Relaxed structures from a DFT study of N2 adsorbed on hydroxylated hexagonal La2O3(0001), with 10.0 OH per nm²

They can include metastable forms and reference structures, such as a clean host or a free molecule. Learned potentials proposed many of the starting structures, and made any amorphous part.

A slab (H12La36N2O60), relaxed in r2SCAN+rVV10 with the first 45 atoms held:
110
Lattice="11.7859 0 0 -5.893 10.2069 0 0 0 29" pbc="T T F"
O 1.963 1.134 5
O 5.891 1.134 5
O 9.82 1.134 5
O -0.001 4.536 5
O 3.927 4.536 5
O 7.856 4.536 5
O -1.966 7.938 5
O 1.963 7.938 5
O 5.891 7.938 5
La -0.001 2.267 5.603
La 3.928 2.267 5.603
La 7.856 2.267 5.603
La -1.965 5.67 5.603
La 1.963 5.67 5.603
La 5.892 5.67 5.603
La -3.93 9.072 5.603
La -0.001 9.072 5.603
La 3.928 9.072 5.603
O 3.926 0 7.106
O 7.855 0 7.106
O 11.784 0 7.106
O 1.962 3.402 7.106
O 5.891 3.402 7.106
O 9.82 3.402 7.106
O -0.002 6.805 7.106
O 3.926 6.805 7.106
O 7.855 6.805 7.106
La 1.96 1.131 8.585
La 5.888 1.131 8.585
La 9.817 1.131 8.585
La -0.005 4.533 8.585
La 3.924 4.533 8.585
La 7.853 4.533 8.585
La -1.969 7.936 8.585
La 1.96 7.936 8.585
La 5.888 7.936 8.585
O -0.004 2.265 9.241
O 3.924 2.265 9.241
O 7.853 2.265 9.241
O -1.968 5.668 9.241
O 1.96 5.668 9.241
O 5.889 5.668 9.241
O -3.933 9.07 9.241
O -0.004 9.07 9.241
O 3.924 9.07 9.241
O 5.878 1.049 11.012
O 1.891 1.158 11.041
O 9.891 1.183 11.044
O 5.885 7.934 10.963
O 3.972 4.57 11.106
O 7.777 4.575 11.079
O -1.914 7.876 11.119
O 1.944 7.904 11.133
O 0.001 4.561 11.256
La 3.906 2.214 11.68
La 7.85 2.222 11.683
La 5.885 5.782 11.739
La -3.958 9.07 11.743
La -0.001 9.072 11.657
La 3.988 9.115 11.744
La 0 2.251 11.795
La -2.066 5.629 11.751
La 2.045 5.642 11.758
O 5.848 2.783 13.209
O 6.05 9.868 13.249
O 2.49 3.174 13.336
O 9.169 3.268 13.34
O -4.047 7.123 13.302
O 4.049 7.306 13.321
O 3.636 0.121 13.4
O 8.146 0.251 13.39
H 5.871 3.652 13.685
O 0.051 8.663 13.987
O -1.659 5.852 14.122
O 1.751 5.791 14.15
O -0.11 2.365 14.332
O 5.831 5.19 14.26
La 1.909 1.267 14.685
La 5.898 7.831 14.745
La 5.895 0.771 14.753
La 8.062 4.732 14.809
La 9.617 1.429 14.859
La 3.681 4.555 14.899
La -1.988 8.012 14.916
La 2.114 7.995 14.885
La 0.001 4.628 15.172
O 4.126 2.198 15.699
O 7.386 2.507 15.727
O 4.362 9.466 15.789
O -4.071 9.392 15.896
O 3.889 6.634 16.227
O -3.847 6.667 16.326
O 0.073 6.882 16.279
O 1.837 3.536 16.415
O -1.92 3.635 16.386
O 1.692 9.924 16.386
H 7.51 2.21 16.635
H 3.85 9.399 16.605
O -1.106 9.645 16.56
H 4.001 2.206 16.652
H -4.072 8.88 16.71
H 0.962 9.772 17.002
H -1.864 10.07 16.971
H -0.036 7.372 17.099
H 3.868 6.753 17.18
H 9.609 3.622 17.311
H -3.756 6.547 17.274
H 1.904 3.459 17.369
N 5.397 4.371 17.582
N 6.318 4.538 18.149

A slab (H12La36N2O60), relaxed in r2SCAN+rVV10 with the first 45 atoms held:
110
Lattice="11.7859 0 0 -5.893 10.2069 0 0 0 29" pbc="T T F"
O 1.963 1.134 5
O 5.891 1.134 5
O 9.82 1.134 5
O -0.001 4.536 5
O 3.927 4.536 5
O 7.856 4.536 5
O -1.966 7.938 5
O 1.963 7.938 5
O 5.891 7.938 5
La -0.001 2.267 5.603
La 3.928 2.267 5.603
La 7.856 2.267 5.603
La -1.965 5.67 5.603
La 1.963 5.67 5.603
La 5.892 5.67 5.603
La -3.93 9.072 5.603
La -0.001 9.072 5.603
La 3.928 9.072 5.603
O 3.926 0 7.106
O 7.855 0 7.106
O 11.784 0 7.106
O 1.962 3.402 7.106
O 5.891 3.402 7.106
O 9.82 3.402 7.106
O -0.002 6.805 7.106
O 3.926 6.805 7.106
O 7.855 6.805 7.106
La 1.96 1.131 8.585
La 5.888 1.131 8.585
La 9.817 1.131 8.585
La -0.005 4.533 8.585
La 3.924 4.533 8.585
La 7.853 4.533 8.585
La -1.969 7.936 8.585
La 1.96 7.936 8.585
La 5.888 7.936 8.585
O -0.004 2.265 9.241
O 3.924 2.265 9.241
O 7.853 2.265 9.241
O -1.968 5.668 9.241
O 1.96 5.668 9.241
O 5.889 5.668 9.241
O -3.933 9.07 9.241
O -0.004 9.07 9.241
O 3.924 9.07 9.241
O 5.875 1.052 11.011
O 1.889 1.152 11.034
O 9.893 1.184 11.046
O 5.886 7.937 10.964
O 3.969 4.568 11.118
O 7.778 4.569 11.079
O -1.905 7.875 11.119
O 1.947 7.913 11.129
O -0.004 4.556 11.25
La 3.895 2.21 11.682
La 7.849 2.218 11.689
La -2.067 5.63 11.749
La 2.035 5.647 11.743
La 5.888 5.782 11.733
La -3.95 9.065 11.74
La 0.002 9.079 11.662
La 3.99 9.118 11.744
La 0.005 2.251 11.803
O 5.825 2.777 13.221
O 2.434 3.157 13.321
O -4.032 7.107 13.295
O 4.052 7.308 13.317
O -5.701 9.874 13.254
O 3.633 0.121 13.4
O 8.151 0.256 13.394
O 9.166 3.259 13.351
H 5.878 3.655 13.68
O 0.059 8.687 13.997
O -1.64 5.849 14.118
O 1.744 5.808 14.121
O 5.843 5.193 14.234
O -0.121 2.351 14.37
La 1.88 1.22 14.68
La 5.905 7.804 14.741
La 5.874 0.786 14.783
La 3.676 4.554 14.841
La 8.068 4.741 14.808
La 9.591 1.431 14.885
La -1.969 8.003 14.92
La 2.121 7.998 14.885
La 0.018 4.623 15.161
O 4.07 2.204 15.711
O 7.363 2.538 15.739
O 4.378 9.454 15.776
O -4.049 9.329 15.867
O 3.918 6.607 16.205
O -3.836 6.648 16.347
O 0.085 6.885 16.272
O -1.911 3.64 16.394
O 1.716 9.946 16.377
O 1.917 3.734 16.483
H 3.841 2.298 16.64
H 3.883 9.374 16.601
O -1.098 9.64 16.57
H 7.477 2.285 16.662
H -4.042 8.8 16.671
H 1.003 9.797 17.014
H -1.835 10.087 16.996
H -0.025 7.369 17.096
H 3.889 6.669 17.163
H 9.627 3.662 17.322
H 8.01 6.5 17.294
N 0.371 1.284 17.432
H 1.921 3.825 17.439
N -0.08 1.281 18.429

A slab (H12La36N2O60), relaxed in r2SCAN+rVV10 with the first 45 atoms held:
110
Lattice="11.7859 0 0 -5.893 10.2069 0 0 0 29" pbc="T T F"
O 1.963 1.134 5
O 5.891 1.134 5
O 9.82 1.134 5
O -0.001 4.536 5
O 3.927 4.536 5
O 7.856 4.536 5
O -1.966 7.938 5
O 1.963 7.938 5
O 5.891 7.938 5
La -0.001 2.267 5.603
La 3.928 2.267 5.603
La 7.856 2.267 5.603
La -1.965 5.67 5.603
La 1.963 5.67 5.603
La 5.892 5.67 5.603
La -3.93 9.072 5.603
La -0.001 9.072 5.603
La 3.928 9.072 5.603
O 3.926 0 7.106
O 7.855 0 7.106
O 11.784 0 7.106
O 1.962 3.402 7.106
O 5.891 3.402 7.106
O 9.82 3.402 7.106
O -0.002 6.805 7.106
O 3.926 6.805 7.106
O 7.855 6.805 7.106
La 1.96 1.131 8.585
La 5.888 1.131 8.585
La 9.817 1.131 8.585
La -0.005 4.533 8.585
La 3.924 4.533 8.585
La 7.853 4.533 8.585
La -1.969 7.936 8.585
La 1.96 7.936 8.585
La 5.888 7.936 8.585
O -0.004 2.265 9.241
O 3.924 2.265 9.241
O 7.853 2.265 9.241
O -1.968 5.668 9.241
O 1.96 5.668 9.241
O 5.889 5.668 9.241
O -3.933 9.07 9.241
O -0.004 9.07 9.241
O 3.924 9.07 9.241
O 5.878 1.05 11.012
O 1.891 1.158 11.041
O 9.891 1.183 11.044
O 5.885 7.934 10.963
O 3.972 4.571 11.106
O 7.777 4.575 11.079
O -1.914 7.876 11.119
O 1.944 7.904 11.133
O 0 4.561 11.256
La 3.905 2.215 11.68
La 7.849 2.222 11.683
La 5.885 5.783 11.739
La -3.958 9.071 11.743
La -0.001 9.072 11.657
La 3.987 9.116 11.743
La 0 2.251 11.795
La -2.066 5.629 11.751
La 2.044 5.642 11.758
O 5.847 2.784 13.209
O 6.05 9.869 13.248
O 2.489 3.175 13.335
O 9.168 3.269 13.34
O -4.048 7.124 13.302
O 4.049 7.308 13.321
O 3.635 0.122 13.4
O 8.146 0.252 13.39
H 5.87 3.653 13.685
O 0.051 8.665 13.987
O 1.75 5.793 14.15
O -1.66 5.853 14.122
O -0.111 2.366 14.333
O 5.831 5.191 14.261
La 1.909 1.267 14.684
La 5.898 7.832 14.744
La 5.894 0.772 14.754
La 8.061 4.734 14.81
La 9.616 1.43 14.86
La 3.68 4.557 14.899
La -1.989 8.013 14.916
La 2.113 7.996 14.884
La 0 4.63 15.172
O 4.124 2.198 15.699
O 7.384 2.51 15.728
O 4.362 9.468 15.789
O -4.072 9.393 15.895
O 3.888 6.637 16.227
O -3.846 6.668 16.326
O 0.073 6.883 16.279
O 1.838 3.54 16.416
O -1.921 3.635 16.387
O 1.693 9.926 16.385
H 7.509 2.213 16.636
H 3.85 9.401 16.605
O -1.106 9.646 16.561
H 4.001 2.209 16.652
H -4.072 8.882 16.71
H 0.963 9.774 17.002
H -1.863 10.072 16.972
H -0.037 7.375 17.098
H 3.863 6.759 17.179
H 9.612 3.623 17.313
H -3.755 6.548 17.275
H 1.903 3.464 17.371
N 5.394 4.396 17.576
N 6.292 4.593 18.168

A slab (H12La36N2O60), relaxed in r2SCAN+rVV10 with the first 45 atoms held:
110
Lattice="11.7859 0 0 -5.893 10.2069 0 0 0 29" pbc="T T F"
O 1.963 1.134 5
O 5.891 1.134 5
O 9.82 1.134 5
O -0.001 4.536 5
O 3.927 4.536 5
O 7.856 4.536 5
O -1.966 7.938 5
O 1.963 7.938 5
O 5.891 7.938 5
La -0.001 2.267 5.603
La 3.928 2.267 5.603
La 7.856 2.267 5.603
La -1.965 5.67 5.603
La 1.963 5.67 5.603
La 5.892 5.67 5.603
La -3.93 9.072 5.603
La -0.001 9.072 5.603
La 3.928 9.072 5.603
O 3.926 0 7.106
O 7.855 0 7.106
O 11.784 0 7.106
O 1.962 3.402 7.106
O 5.891 3.402 7.106
O 9.82 3.402 7.106
O -0.002 6.805 7.106
O 3.926 6.805 7.106
O 7.855 6.805 7.106
La 1.96 1.131 8.585
La 5.888 1.131 8.585
La 9.817 1.131 8.585
La -0.005 4.533 8.585
La 3.924 4.533 8.585
La 7.853 4.533 8.585
La -1.969 7.936 8.585
La 1.96 7.936 8.585
La 5.888 7.936 8.585
O -0.004 2.265 9.241
O 3.924 2.265 9.241
O 7.853 2.265 9.241
O -1.968 5.668 9.241
O 1.96 5.668 9.241
O 5.889 5.668 9.241
O -3.933 9.07 9.241
O -0.004 9.07 9.241
O 3.924 9.07 9.241
O 1.884 1.149 11.036
O 5.871 1.059 11.009
O 9.894 1.185 11.045
O 5.889 7.935 10.963
O 3.968 4.57 11.119
O 7.779 4.565 11.081
O -1.894 7.87 11.114
O 1.946 7.919 11.132
O -0.009 4.551 11.235
La 3.888 2.215 11.68
La 7.847 2.213 11.694
La 2.027 5.647 11.739
La 5.889 5.779 11.73
La -3.939 9.051 11.723
La 0.002 9.089 11.671
La 3.991 9.119 11.742
La 0.003 2.257 11.803
La -2.065 5.629 11.751
O 5.804 2.781 13.232
O -5.666 9.872 13.244
O 2.387 3.167 13.299
O -4.007 7.087 13.286
O 4.06 7.31 13.31
O 3.65 0.119 13.37
O 8.158 0.255 13.393
O 9.169 3.25 13.352
H 5.878 3.662 13.685
O 0.058 8.715 14.013
O -1.602 5.837 14.121
O 1.737 5.834 14.104
O 5.85 5.199 14.232
O -0.127 2.34 14.43
La 1.851 1.15 14.614
La 5.914 7.784 14.737
La 5.831 0.806 14.813
La 3.669 4.561 14.817
La 8.079 4.749 14.801
La 9.56 1.44 14.915
La -1.948 7.983 14.933
La 2.126 8.018 14.878
La 0.049 4.615 15.182
O 3.945 2.197 15.719
O 7.321 2.568 15.744
O -4.045 9.297 15.842
O 4.416 9.473 15.757
O 3.942 6.638 16.178
O 0.097 6.896 16.283
O -1.926 3.659 16.394
O -3.822 6.635 16.354
O 1.728 9.984 16.356
H 3.632 2.404 16.608
O 2.022 4.009 16.606
H 3.969 9.349 16.602
O -1.109 9.645 16.577
H 7.444 2.344 16.673
H -4.031 8.794 16.662
H 1.048 9.835 17.027
H -1.834 10.119 16.994
H 3.925 6.637 17.139
H -0.015 7.382 17.106
H 9.64 3.7 17.328
H 8.02 6.479 17.301
N 0.622 1.429 17.409
H 1.994 4.501 17.431
N -0.002 1.483 18.305
